Relaxed structures from a DFT study of interstitial H in amorphous In-Ga-Sn oxide (In:Ga:Sn = 4:1:1)

They can include metastable forms and reference structures, such as a clean host or a free molecule. Learned potentials proposed many of the starting structures, and made any amorphous part.

A periodic cell (Ga10HIn40O95Sn10, charge +1), relaxed in r2SCAN:
156
Lattice="12.7366 0 0 0 12.7366 0 0 0 12.7366" pbc="T T T"
O 3.666 5.053 0.023
In 1.127 8.214 0.068
O 12.361 0.26 0.271
O 11.744 8.432 0.261
O 10.106 11.403 0.549
In 3.369 0.867 0.847
O 9.372 1.62 0.779
O 4.5 2.555 0.84
O 12.136 3.127 0.809
In 0.343 5.071 0.758
In 10.118 3.657 1.041
O 11.043 5.77 0.984
In 0.892 11.472 0.992
O 6.559 12.285 0.978
Ga 10.722 0.347 1.173
O 5.622 7.119 1.282
In 7.47 8.156 1.361
O 2.024 9.673 1.377
O 8.093 4.401 1.472
In 6.54 2.812 1.667
O 9.519 8.338 1.749
O 4.631 10.059 1.723
In 3.338 4.105 1.923
O 0.701 6.944 1.941
O 1.323 4.12 2.322
In 11.369 7.441 2.296
In 10.178 10.202 2.31
O 1.971 1.114 2.405
O 12.231 10.843 2.376
O 4.567 0.195 2.625
O 5.337 4.365 2.645
Sn 5.963 11.319 2.627
In 0.268 2.272 2.651
O 11.468 0.891 2.815
O 7.209 9.663 2.826
O 3.269 6 2.989
O 10.381 3.794 3.116
Ga 3.325 9.853 3.062
Sn 5.259 6.305 3.172
In 8.729 5.156 3.406
O 7.274 6.774 3.384
Ga 1.76 6.896 3.472
O 2.282 11.367 3.482
O 6.724 2.481 3.678
O 9.72 11.529 3.731
O 10.445 6.34 3.908
O 2.167 8.637 3.938
Sn 3.133 0.442 3.978
O 11.571 8.798 3.977
In 0.578 10.02 3.951
O 7.117 12.079 4.04
O 3.645 2.698 4.194
O 4.793 10.401 4.247
In 11.827 4.714 4.304
O 4.843 7.751 4.524
Ga 5.339 3.42 4.592
In 6.792 8.589 4.595
In 11.268 12.53 4.613
O 0.344 3.026 4.701
O 0.558 6.236 4.775
In 6.74 0.988 5.096
O 5.385 5.185 5.176
O 8.235 4.692 5.357
O 8.781 8.919 5.426
In 8.51 11.084 5.35
O 0.072 11.386 5.423
O 1.947 0.934 5.496
In 10.516 7.734 5.48
O 4.636 0.085 5.645
O 10.621 1.38 5.737
In 2.257 3.179 5.732
Ga 6.895 5.564 6.22
O 6.742 10.094 6.204
Sn 4.824 10.781 6.236
O 5.845 2.433 6.286
O 11.264 4.456 6.27
O 2.577 5.27 6.391
O 2.773 10.768 6.394
In 4.18 7.138 6.478
O 10.243 11.518 6.508
O 7.823 0.068 6.629
In 12.062 2.527 6.709
O 6.494 7.312 6.691
Ga 9.506 4.522 6.812
Sn 0.897 6.38 6.832
O 9.298 6.556 6.819
Sn 1.379 12.182 6.757
O 2.151 7.924 6.893
Ga 9.429 0.985 7.082
O 8.788 2.769 7.09
O 11.893 7.3 7.158
Sn 4.592 1.028 7.515
O 3.528 2.736 7.497
In 7.922 8.716 7.491
O 4.432 9.131 7.511
O 1.061 3.301 7.58
O 0.017 0.591 7.652
Ga 2.428 9.507 7.785
O 6.866 4.866 7.936
In 11.316 10.482 7.885
O 0.711 10.552 8.044
O 5.319 11.727 8.034
O 9.993 8.915 8.074
O 2.794 0.206 8.19
In 7.181 2.898 8.315
O 4.299 6.216 8.385
O 11.045 2.375 8.538
In 3.007 4.617 8.473
Sn 10.272 6.945 8.563
O 9.934 4.943 8.688
O 9.304 0.223 8.78
O 1.218 5.823 8.802
O 6.014 1.338 8.92
In 1.775 1.878 8.913
In 7.319 12.208 8.854
In 6.178 6.349 9.204
O 7.239 9.972 9.228
O 8.157 7.305 9.266
In 11.321 0.52 9.441
In 4.962 9.911 9.485
O 2.817 10.064 9.536
O 11.564 11.215 9.893
Sn 10.361 3.521 10.046
O 8.346 2.966 10.112
In 1.175 11.287 10.133
O 3.149 3.268 10.157
O 11.395 6.735 10.216
O 0.708 0.684 10.283
Ga 0.182 5.624 10.3
O 5.749 8.013 10.535
O 12.357 3.882 10.64
Sn 7.789 8.616 10.823
O 5.871 5.256 11.043
O 7.588 12.433 10.976
O 10.656 1.71 11.109
O 9.771 8.847 11.053
O 5.091 10.908 11.32
In 8.431 1.464 11.619
H 2.352 2.75 11.633
In 4.651 3.567 11.651
O 9.756 4.562 11.754
In 11.117 10.236 11.817
O 0.539 10.269 11.838
In 12.725 1.979 11.879
O 0.877 6.233 11.889
In 7.709 4.839 12.043
O 3.12 8.238 12.017
In 10.353 7.006 12.107
In 4.608 6.837 12.198
O 8.14 6.961 12.227
Ga 6.688 11.364 12.182
O 6.778 2.874 12.309
O 2.003 2.349 12.459
O 7.335 9.636 12.479
In 3.638 10.159 12.639
O 2.618 12.021 12.575

A periodic cell (Ga10HIn40O95Sn10, charge +1), relaxed in HSE06:
156
Lattice="12.7366 0 0 0 12.7366 0 0 0 12.7366" pbc="T T T"
In 1.126 8.217 0.077
O 12.389 0.294 0.291
O 11.748 8.459 0.256
O 10.148 11.419 0.537
O 9.392 1.619 0.766
O 4.481 2.586 0.807
O 12.125 3.139 0.81
In 0.291 5.088 0.762
In 3.349 0.904 0.876
In 10.106 3.649 1.048
O 11.008 5.803 0.955
In 0.881 11.469 0.959
O 6.541 12.242 0.986
Ga 10.747 0.366 1.173
O 5.656 7.109 1.281
In 7.476 8.185 1.358
O 1.994 9.682 1.368
O 8.089 4.408 1.51
In 6.501 2.858 1.676
O 4.603 10.058 1.748
In 3.332 4.192 1.839
O 9.518 8.377 1.766
O 0.669 6.946 1.948
O 1.342 4.126 2.263
In 11.348 7.449 2.3
In 10.207 10.229 2.29
O 1.976 1.142 2.436
O 12.239 10.856 2.366
O 4.555 0.193 2.638
In 0.277 2.289 2.65
O 5.291 4.379 2.634
Sn 5.941 11.311 2.636
O 11.477 0.904 2.823
O 7.163 9.646 2.833
O 3.274 6.059 2.943
O 10.4 3.84 3.105
Ga 3.317 9.872 3.093
Sn 5.264 6.306 3.182
In 8.742 5.173 3.424
O 7.267 6.768 3.403
Ga 1.749 6.909 3.467
O 2.288 11.381 3.504
O 6.678 2.469 3.667
O 9.715 11.527 3.718
O 10.457 6.351 3.918
O 2.145 8.652 3.929
In 0.571 10.038 3.936
Sn 3.131 0.455 3.989
O 11.583 8.795 3.977
O 7.104 12.062 4.037
O 3.644 2.66 4.257
In 11.829 4.722 4.333
O 4.788 10.392 4.27
Ga 5.319 3.396 4.617
O 4.858 7.723 4.561
In 6.791 8.583 4.6
In 11.257 12.523 4.607
O 0.354 3.043 4.691
O 0.579 6.225 4.785
In 6.741 0.975 5.081
O 5.397 5.162 5.164
In 8.511 11.073 5.336
O 8.243 4.702 5.361
O 8.772 8.904 5.433
O 0.088 11.415 5.389
O 1.954 0.925 5.511
In 10.518 7.746 5.482
O 4.644 0.07 5.658
O 10.641 1.352 5.76
In 2.249 3.161 5.754
Ga 6.888 5.549 6.222
O 6.743 10.082 6.202
Sn 4.831 10.782 6.248
O 5.85 2.405 6.282
O 11.258 4.418 6.275
O 2.556 5.244 6.417
O 2.78 10.774 6.413
In 4.205 7.162 6.519
O 10.262 11.443 6.455
O 7.844 0.067 6.594
In 12.067 2.508 6.723
O 6.505 7.295 6.72
Sn 1.374 12.177 6.749
Ga 9.507 4.513 6.817
Sn 0.915 6.384 6.838
O 9.322 6.544 6.817
O 2.174 7.911 6.92
Ga 9.421 1.002 7.082
O 8.774 2.768 7.079
O 11.899 7.265 7.147
Sn 4.597 1.025 7.5
O 3.541 2.73 7.51
In 7.928 8.714 7.492
O 4.437 9.142 7.524
O 1.065 3.248 7.594
O 0.015 0.563 7.657
Ga 2.423 9.515 7.784
O 6.863 4.851 7.938
In 11.292 10.482 7.891
O 0.693 10.54 8.025
O 5.337 11.716 8.039
O 10.002 8.89 8.069
O 2.807 0.204 8.172
In 7.178 2.89 8.308
O 4.32 6.188 8.384
O 11.017 2.358 8.529
In 3.008 4.61 8.476
Sn 10.273 6.926 8.55
O 9.326 0.155 8.736
O 9.924 4.93 8.698
O 1.207 5.797 8.803
O 6.022 1.323 8.887
In 1.807 1.855 8.921
In 7.326 12.21 8.859
In 6.195 6.337 9.207
O 7.243 9.968 9.231
O 8.161 7.309 9.265
In 11.324 0.519 9.431
In 4.956 9.926 9.488
O 2.806 10.077 9.525
O 11.561 11.217 9.878
Sn 10.341 3.496 10.045
O 8.361 2.876 10.072
In 1.151 11.28 10.098
O 3.179 3.268 10.154
O 11.371 6.727 10.212
O 0.718 0.677 10.275
Ga 0.165 5.62 10.301
O 5.76 8.005 10.529
O 12.32 3.887 10.638
Sn 7.793 8.62 10.809
O 5.917 5.263 11.047
O 7.571 12.452 10.982
O 10.673 1.688 11.096
O 9.766 8.876 11.054
O 5.081 10.882 11.329
In 8.425 1.473 11.635
H 2.368 2.728 11.617
In 4.676 3.591 11.629
O 9.708 4.476 11.768
O 0.532 10.293 11.815
In 11.12 10.251 11.8
In 12.719 1.991 11.871
O 0.842 6.239 11.898
O 3.125 8.255 12.047
In 7.709 4.88 12.111
In 10.366 7.059 12.098
In 4.635 6.881 12.195
O 8.173 6.981 12.229
Ga 6.678 11.358 12.176
O 6.789 2.903 12.331
O 1.991 2.346 12.433
O 7.334 9.63 12.459
O 2.638 12.036 12.632
O 3.698 5.095 12.698
In 3.627 10.175 12.668

A periodic cell (Ga10HIn40O95Sn10, charge +1), relaxed in r2SCAN:
156
Lattice="12.7366 0 0 0 12.7366 0 0 0 12.7366" pbc="T T T"
In 1.111 8.235 0.028
O 11.731 8.403 0.234
O 12.459 0.185 0.335
O 3.058 5.094 0.436
O 10.117 11.375 0.552
O 12.344 3.178 0.667
O 9.594 1.603 0.79
In 0.616 5.108 0.766
In 3.428 0.884 0.858
O 4.497 2.675 0.94
O 11.168 5.734 0.913
In 10.259 3.677 0.977
In 0.985 11.394 1.017
O 6.599 12.27 0.978
Ga 10.815 0.26 1.225
O 2.108 9.593 1.344
O 5.536 7.089 1.363
In 7.428 8.106 1.379
O 8.189 4.404 1.535
In 6.522 2.852 1.748
O 9.506 8.258 1.696
O 4.678 10.063 1.704
O 0.766 6.995 1.916
In 11.393 7.388 2.258
In 10.153 10.131 2.303
O 12.231 10.699 2.256
In 3.242 3.912 2.39
O 2.163 1.492 2.499
O 4.618 0.247 2.627
O 1.126 4.231 2.608
Sn 5.99 11.324 2.63
In 0.222 2.293 2.681
O 5.35 4.389 2.759
O 7.234 9.655 2.837
O 11.595 0.785 2.857
Ga 3.305 9.902 2.987
O 10.561 3.735 3.06
O 3.258 5.936 3.243
O 2.216 11.473 3.238
Sn 5.255 6.309 3.26
In 8.789 5.085 3.426
O 7.295 6.758 3.38
Ga 1.78 6.956 3.481
O 9.746 11.524 3.687
O 6.758 2.528 3.764
O 10.472 6.286 3.883
O 2.167 8.711 3.928
O 11.514 8.781 3.92
In 0.526 10.007 3.906
Sn 3.164 0.428 3.967
O 7.137 12.106 4.04
O 4.696 10.54 4.198
O 3.704 2.828 4.307
In 11.964 4.709 4.258
O 4.866 7.846 4.505
In 6.882 8.543 4.6
Ga 5.423 3.497 4.73
O 0.5 6.373 4.745
In 11.247 12.512 4.69
O 0.353 2.943 4.814
In 6.778 1.005 5.134
O 5.431 5.27 5.31
In 8.534 11.097 5.327
O 0.15 11.42 5.339
O 8.219 4.66 5.366
In 10.494 7.7 5.441
O 2.02 0.911 5.516
O 8.812 8.93 5.455
O 4.672 0.124 5.63
O 10.555 1.382 5.752
In 2.229 3.127 5.809
O 6.745 10.125 6.143
O 11.293 4.454 6.23
Sn 4.837 10.802 6.196
Ga 7.002 5.638 6.328
O 5.871 2.451 6.359
O 2.419 5.223 6.361
In 4.259 7.186 6.449
O 2.784 10.798 6.363
O 10.315 11.396 6.431
O 6.543 7.393 6.627
O 7.865 0.072 6.65
In 12.059 2.498 6.707
Ga 9.543 4.493 6.783
Sn 0.839 6.487 6.767
O 9.249 6.51 6.791
O 2.191 7.941 6.803
Sn 1.37 12.179 6.767
O 8.724 2.806 7.128
O 11.818 7.375 7.137
Ga 9.421 1.068 7.163
Sn 4.59 1.004 7.515
O 3.498 2.708 7.516
In 7.865 8.786 7.525
O 4.451 9.154 7.468
O 12.682 0.537 7.602
Ga 2.448 9.507 7.729
O 0.97 3.275 7.791
In 11.285 10.431 7.915
O 6.827 4.923 8.05
O 0.704 10.515 8.006
O 5.327 11.724 8.003
O 2.791 0.18 8.208
O 9.901 8.924 8.155
In 7.097 2.927 8.343
O 4.283 6.248 8.329
In 2.911 4.722 8.383
O 10.945 2.33 8.488
Sn 10.139 6.946 8.567
O 9.922 4.924 8.667
O 1.168 6.014 8.729
O 9.369 0.12 8.766
O 5.999 1.308 8.928
In 7.334 12.226 8.885
In 1.902 1.878 9.019
O 7.226 10.001 9.238
H 12.724 3.755 9.302
O 8.091 7.271 9.28
In 11.359 0.501 9.448
In 6.033 6.267 9.416
In 4.966 9.902 9.459
O 2.822 10.023 9.496
O 11.584 11.17 9.909
O 2.901 3.496 10.025
Sn 10.245 3.471 10.014
O 8.316 2.821 10.114
In 1.169 11.211 10.099
O 0.727 0.606 10.242
O 12.388 4.026 10.196
Ga 0.137 5.881 10.212
O 11.292 6.826 10.205
O 5.727 8.037 10.508
Sn 7.731 8.587 10.834
O 7.656 12.398 11.004
O 10.838 1.783 11.1
O 9.694 8.833 11.131
O 5.532 5.189 11.316
O 5.115 10.919 11.284
O 9.713 4.541 11.715
In 8.47 1.409 11.75
O 0.858 6.285 11.811
O 0.566 10.227 11.831
In 11.116 10.195 11.831
In 0.21 1.823 11.936
In 3.724 3.581 11.886
O 3.12 8.191 11.979
In 10.281 6.982 12.145
In 7.596 4.762 12.152
O 8.049 6.879 12.234
Ga 6.706 11.34 12.184
O 2.227 2.158 12.336
In 4.383 6.672 12.436
O 7.012 2.76 12.495
O 7.271 9.585 12.508
In 3.71 10.108 12.608
O 2.701 11.971 12.648

A periodic cell (Ga10HIn40O95Sn10, charge +1), relaxed in HSE06:
156
Lattice="12.7366 0 0 0 12.7366 0 0 0 12.7366" pbc="T T T"
In 1.117 8.215 0.039
O 11.739 8.42 0.243
O 12.463 0.18 0.348
O 3.129 5.111 0.396
O 10.148 11.379 0.55
O 9.579 1.605 0.732
O 12.302 3.17 0.674
In 0.523 5.104 0.779
In 3.392 0.886 0.905
O 4.464 2.668 0.948
O 11.122 5.758 0.9
In 10.229 3.672 0.977
In 0.972 11.373 1.009
O 6.566 12.235 0.989
Ga 10.809 0.283 1.204
O 2.082 9.577 1.344
O 5.577 7.105 1.365
In 7.446 8.149 1.372
O 8.184 4.422 1.551
In 6.495 2.898 1.744
O 9.513 8.306 1.732
O 4.654 10.048 1.731
O 0.729 6.97 1.927
In 11.372 7.396 2.27
In 10.191 10.162 2.301
O 12.245 10.723 2.294
In 3.269 3.986 2.364
O 2.102 1.368 2.53
O 1.175 4.192 2.538
Sn 5.968 11.312 2.647
O 4.587 0.217 2.652
In 0.235 2.286 2.679
O 5.358 4.431 2.727
O 11.548 0.83 2.846
O 7.194 9.646 2.846
O 10.545 3.783 3.049
Ga 3.302 9.87 3.017
O 3.276 5.99 3.2
Sn 5.275 6.333 3.262
O 2.215 11.411 3.286
In 8.788 5.116 3.433
O 7.301 6.769 3.397
Ga 1.76 6.941 3.48
O 6.701 2.513 3.741
O 9.737 11.52 3.691
O 10.473 6.304 3.9
O 2.144 8.691 3.929
O 11.545 8.767 3.942
In 0.528 10.01 3.932
Sn 3.133 0.357 3.977
O 7.122 12.095 4.046
O 4.691 10.529 4.223
O 3.674 2.891 4.269
In 11.924 4.704 4.295
O 4.89 7.836 4.535
In 6.895 8.546 4.61
Ga 5.396 3.491 4.725
In 11.239 12.514 4.667
O 0.351 2.959 4.802
O 0.52 6.32 4.757
In 6.773 1.004 5.12
O 5.438 5.263 5.289
In 8.533 11.1 5.332
O 0.164 11.469 5.318
O 8.224 4.676 5.365
O 2.041 0.912 5.522
In 10.503 7.711 5.459
O 8.814 8.927 5.465
O 4.672 0.111 5.639
O 10.585 1.357 5.773
In 2.229 3.131 5.785
O 6.752 10.119 6.148
O 11.269 4.414 6.24
Sn 4.849 10.806 6.211
O 5.852 2.44 6.332
Ga 6.984 5.623 6.323
O 2.405 5.2 6.382
O 2.79 10.808 6.376
O 10.335 11.352 6.397
In 4.288 7.216 6.479
O 7.882 0.086 6.625
In 12.067 2.49 6.714
O 6.561 7.383 6.651
Ga 9.529 4.488 6.793
Sn 0.869 6.483 6.777
O 9.276 6.502 6.797
O 2.21 7.936 6.82
Sn 1.373 12.182 6.766
O 8.701 2.802 7.109
O 11.836 7.321 7.129
Ga 9.428 1.083 7.17
Sn 4.587 1.016 7.494
O 3.486 2.709 7.486
In 7.887 8.784 7.526
O 4.456 9.17 7.475
O 12.718 0.553 7.623
Ga 2.446 9.518 7.727
O 0.958 3.266 7.809
In 11.261 10.451 7.929
O 0.69 10.523 7.992
O 5.341 11.723 8.008
O 6.835 4.916 8.051
O 9.934 8.898 8.13
O 2.809 0.19 8.187
In 7.102 2.928 8.344
O 4.306 6.214 8.315
In 2.922 4.701 8.382
O 10.91 2.307 8.466
Sn 10.148 6.926 8.563
O 9.391 0.068 8.736
O 9.901 4.909 8.684
O 1.195 6.01 8.742
O 6.003 1.311 8.886
In 7.346 12.233 8.875
In 1.892 1.857 8.997
O 7.262 10.018 9.225
H 12.727 3.77 9.274
O 8.122 7.282 9.282
In 11.371 0.506 9.442
In 6.055 6.285 9.403
In 4.971 9.922 9.458
O 2.816 10.035 9.484
O 11.588 11.18 9.904
O 2.951 3.444 10.007
Sn 10.248 3.449 10.013
O 8.349 2.732 10.079
In 1.158 11.2 10.084
O 0.755 0.586 10.246
O 12.374 4.045 10.158
Ga 0.142 5.881 10.21
O 11.29 6.818 10.201
O 5.765 8.078 10.447
Sn 7.752 8.611 10.812
O 7.601 12.423 11.003
O 10.919 1.793 11.073
O 9.709 8.866 11.122
O 5.626 5.277 11.305
O 5.091 10.892 11.299
O 9.678 4.483 11.715
In 8.379 1.434 11.76
O 0.831 6.266 11.834
O 0.567 10.223 11.818
In 11.129 10.209 11.826
In 0.197 1.805 11.943
In 3.655 3.549 11.899
O 3.139 8.178 12.013
In 10.3 7.03 12.134
In 7.604 4.825 12.189
O 8.101 6.921 12.243
Ga 6.678 11.336 12.182
O 2.184 2.156 12.378
In 4.423 6.672 12.446
O 6.987 2.821 12.5
O 7.284 9.593 12.482
In 3.698 10.101 12.637
O 2.707 11.962 12.708

A periodic cell (Ga10HIn40O95Sn10, charge -1), relaxed in r2SCAN:
156
Lattice="12.7366 0 0 0 12.7366 0 0 0 12.7366" pbc="T T T"
In 1.088 8.217 0.022
O 11.706 8.396 0.216
O 12.501 0.249 0.323
O 10.124 11.404 0.506
O 2.669 4.971 0.719
In 3.398 0.905 0.811
O 9.625 1.591 0.832
O 12.32 3.149 0.775
O 4.445 2.692 0.89
In 0.505 5.128 0.858
In 10.249 3.659 1.03
O 11.115 5.758 0.985
In 0.978 11.409 0.969
O 6.619 12.253 0.963
Ga 10.868 0.262 1.217
O 5.427 7.12 1.331
In 7.38 8.081 1.335
O 2.083 9.609 1.341
O 8.177 4.443 1.492
In 6.448 2.927 1.685
O 9.459 8.302 1.716
O 4.652 10.095 1.692
O 0.716 7.064 1.963
O 12.2 10.674 2.184
In 11.353 7.458 2.263
In 10.09 10.181 2.273
O 2.178 1.608 2.496
In 3.098 3.896 2.506
O 4.598 0.274 2.587
Sn 5.967 11.348 2.614
In 0.18 2.287 2.73
O 5.247 4.407 2.718
O 0.915 4.313 2.793
O 7.2 9.669 2.796
O 11.619 0.726 2.882
Ga 3.269 9.942 2.962
O 10.5 3.734 3.105
Sn 5.192 6.333 3.215
O 2.189 11.535 3.188
O 3.196 5.957 3.349
O 7.254 6.772 3.34
In 8.809 5.129 3.367
Ga 1.722 6.997 3.527
O 6.716 2.562 3.7
O 9.724 11.565 3.671
Sn 3.169 0.466 3.948
O 10.484 6.319 3.875
O 2.146 8.764 3.942
O 11.493 8.835 3.941
In 0.496 10.053 3.863
O 7.104 12.14 4.028
O 4.659 10.588 4.18
O 3.665 2.847 4.339
In 11.966 4.716 4.26
O 4.865 7.882 4.484
In 6.875 8.569 4.564
Ga 5.398 3.514 4.698
In 11.224 12.518 4.739
O 0.303 2.879 4.841
O 0.464 6.429 4.813
In 6.815 1.072 5.111
O 5.417 5.309 5.224
O 8.258 4.675 5.285
In 8.512 11.13 5.306
O 0.165 11.44 5.33
In 10.525 7.714 5.449
O 8.806 8.934 5.414
O 2.029 0.919 5.497
O 4.671 0.156 5.619
O 10.474 1.393 5.755
In 2.197 3.129 5.847
O 6.739 10.146 6.109
O 11.25 4.449 6.221
Ga 7.016 5.671 6.156
Sn 4.839 10.854 6.182
O 5.836 2.481 6.287
O 2.451 5.257 6.366
In 4.211 7.209 6.386
O 2.791 10.832 6.369
O 10.318 11.326 6.379
O 7.869 0.093 6.619
O 6.56 7.408 6.639
In 12.01 2.497 6.7
Ga 9.499 4.506 6.792
Sn 0.855 6.469 6.821
O 9.294 6.521 6.777
O 2.176 7.959 6.845
Sn 1.381 12.215 6.769
Ga 9.371 1.155 7.206
O 8.627 2.851 7.171
O 11.848 7.373 7.161
O 4.458 9.185 7.433
Sn 4.617 1.097 7.491
In 7.948 8.826 7.476
O 12.596 0.47 7.553
O 3.553 2.8 7.557
O 0.996 3.206 7.629
Ga 2.466 9.539 7.734
O 6.931 4.961 7.834
In 11.331 10.453 7.884
O 0.737 10.536 8.014
O 5.327 11.775 7.999
O 9.981 8.922 8.1
O 2.781 0.285 8.181
O 4.314 6.293 8.257
In 2.969 4.76 8.398
O 10.896 2.288 8.465
Sn 10.227 6.934 8.55
In 7.129 3.093 8.585
O 9.363 0.087 8.734
O 9.947 4.912 8.681
O 1.155 5.925 8.763
O 6.059 1.373 8.886
In 7.333 12.256 8.861
In 1.835 1.959 9.044
In 6.196 6.444 9.068
O 8.202 7.322 9.216
O 7.289 10.041 9.18
In 11.346 0.467 9.428
In 5.013 9.923 9.42
O 2.857 10.064 9.497
O 11.587 11.146 9.894
Sn 10.415 3.477 10.039
O 2.777 3.564 10.042
In 1.192 11.245 10.107
O 0.694 0.611 10.212
O 8.463 2.845 10.188
O 11.357 6.726 10.193
Ga 0.152 5.619 10.271
O 5.81 8.068 10.344
O 12.394 3.843 10.523
O 6.329 4.794 10.457
Sn 7.771 8.581 10.803
H 5.481 4.816 10.952
O 7.656 12.404 10.99
O 10.782 1.671 11.103
O 9.736 8.806 11.081
O 5.129 10.894 11.273
O 9.845 4.558 11.746
In 8.549 1.372 11.765
O 0.818 6.263 11.844
O 0.563 10.228 11.815
In 11.119 10.183 11.81
In 0.127 1.947 11.874
In 3.455 3.689 11.981
In 7.776 4.688 12.034
O 3.092 8.16 12.018
In 10.329 6.93 12.095
O 8.075 6.872 12.199
Ga 6.713 11.335 12.165
O 2.163 2.097 12.274
In 4.197 6.474 12.431
O 7.078 2.732 12.492
O 7.299 9.58 12.474
In 3.709 10.069 12.585
O 2.72 11.954 12.615

A periodic cell (Ga10HIn40O95Sn10, charge -1), relaxed in HSE06:
156
Lattice="12.7366 0 0 0 12.7366 0 0 0 12.7366" pbc="T T T"
In 1.076 8.221 0.036
O 11.699 8.423 0.222
O 12.518 0.27 0.338
O 10.161 11.415 0.496
O 2.633 4.949 0.72
In 3.374 0.923 0.821
O 9.63 1.604 0.802
O 12.315 3.155 0.777
O 4.439 2.686 0.873
In 0.484 5.133 0.865
In 10.249 3.667 1.033
O 11.101 5.781 0.968
In 0.962 11.406 0.956
O 6.589 12.211 0.971
Ga 10.875 0.288 1.201
O 5.45 7.11 1.345
In 7.386 8.1 1.332
O 2.049 9.618 1.338
O 8.185 4.46 1.516
In 6.424 2.959 1.675
O 4.617 10.083 1.704
O 9.457 8.338 1.75
O 0.692 7.062 1.971
O 12.21 10.698 2.207
In 11.335 7.457 2.269
In 10.13 10.203 2.254
O 2.157 1.589 2.502
In 3.082 3.932 2.517
O 4.571 0.253 2.596
Sn 5.937 11.323 2.618
In 0.177 2.29 2.735
O 5.227 4.42 2.699
O 0.902 4.312 2.795
O 7.145 9.64 2.799
O 11.593 0.751 2.877
Ga 3.245 9.945 2.971
O 10.51 3.763 3.097
Sn 5.205 6.332 3.228
O 2.175 11.524 3.208
O 3.202 5.99 3.319
In 8.82 5.137 3.385
O 7.256 6.765 3.358
Ga 1.71 6.998 3.528
O 6.678 2.542 3.67
O 9.722 11.542 3.674
Sn 3.143 0.445 3.936
O 10.493 6.322 3.885
O 2.125 8.765 3.936
In 0.488 10.055 3.876
O 11.514 8.817 3.952
O 7.093 12.107 4.011
O 4.641 10.574 4.192
O 3.637 2.875 4.326
In 11.973 4.711 4.275
O 4.887 7.853 4.523
In 6.885 8.554 4.568
Ga 5.38 3.495 4.686
In 11.214 12.512 4.723
O 0.309 2.876 4.845
O 0.484 6.409 4.828
In 6.79 1.043 5.066
O 5.432 5.283 5.208
O 8.271 4.684 5.296
In 8.505 11.118 5.299
O 0.164 11.46 5.318
O 8.802 8.922 5.425
O 2.042 0.908 5.493
In 10.53 7.713 5.455
O 4.665 0.139 5.618
O 10.503 1.379 5.758
In 2.194 3.115 5.854
O 6.734 10.13 6.103
O 5.832 2.448 6.244
O 11.256 4.424 6.219
Ga 7 5.64 6.169
Sn 4.841 10.854 6.184
O 2.425 5.23 6.388
In 4.241 7.243 6.426
O 2.791 10.839 6.385
O 10.312 11.314 6.362
O 7.873 0.096 6.568
In 12.018 2.485 6.709
O 6.576 7.382 6.675
Ga 9.516 4.504 6.795
Sn 0.873 6.468 6.83
O 9.319 6.514 6.781
Sn 1.379 12.218 6.763
O 2.195 7.949 6.872
Ga 9.361 1.143 7.169
O 8.647 2.849 7.167
O 11.859 7.338 7.154
O 4.46 9.202 7.441
Sn 4.626 1.103 7.464
O 3.574 2.802 7.533
In 7.959 8.821 7.479
O 12.59 0.443 7.552
O 1.011 3.147 7.637
Ga 2.458 9.548 7.737
O 6.914 4.933 7.849
In 11.314 10.474 7.88
O 0.721 10.531 8.004
O 5.343 11.771 7.993
O 10.002 8.91 8.077
O 2.797 0.296 8.155
O 4.334 6.266 8.251
In 2.979 4.747 8.394
O 10.913 2.298 8.472
Sn 10.236 6.929 8.541
In 7.168 3.074 8.582
O 9.357 0.091 8.704
O 9.954 4.911 8.688
O 6.075 1.372 8.841
O 1.159 5.904 8.767
In 7.338 12.26 8.861
In 1.869 1.941 9.057
In 6.214 6.441 9.066
O 8.222 7.33 9.214
O 7.312 10.052 9.171
In 11.344 0.482 9.416
In 5.013 9.937 9.418
O 2.848 10.081 9.49
O 11.571 11.163 9.878
O 2.832 3.536 10.026
Sn 10.422 3.475 10.042
In 1.165 11.239 10.081
O 0.704 0.603 10.202
O 8.483 2.815 10.172
O 11.348 6.73 10.189
Ga 0.149 5.632 10.276
O 5.839 8.088 10.297
O 12.384 3.863 10.538
O 6.365 4.858 10.511
Sn 7.782 8.591 10.785
H 5.514 4.869 10.986
O 7.629 12.432 10.996
O 10.804 1.671 11.092
O 9.739 8.826 11.077
O 5.115 10.87 11.28
In 8.53 1.397 11.763
O 9.834 4.531 11.752
O 0.55 10.242 11.797
In 11.118 10.194 11.791
In 0.126 1.951 11.873
O 0.789 6.28 11.858
In 3.446 3.693 11.983
In 7.792 4.733 12.08
In 10.345 6.96 12.086
O 3.089 8.159 12.062
O 8.11 6.899 12.21
Ga 6.7 11.331 12.158
O 2.157 2.099 12.255
O 7.097 2.774 12.505
In 4.18 6.467 12.472
O 7.305 9.579 12.45
In 3.692 10.074 12.6
O 2.725 11.956 12.663
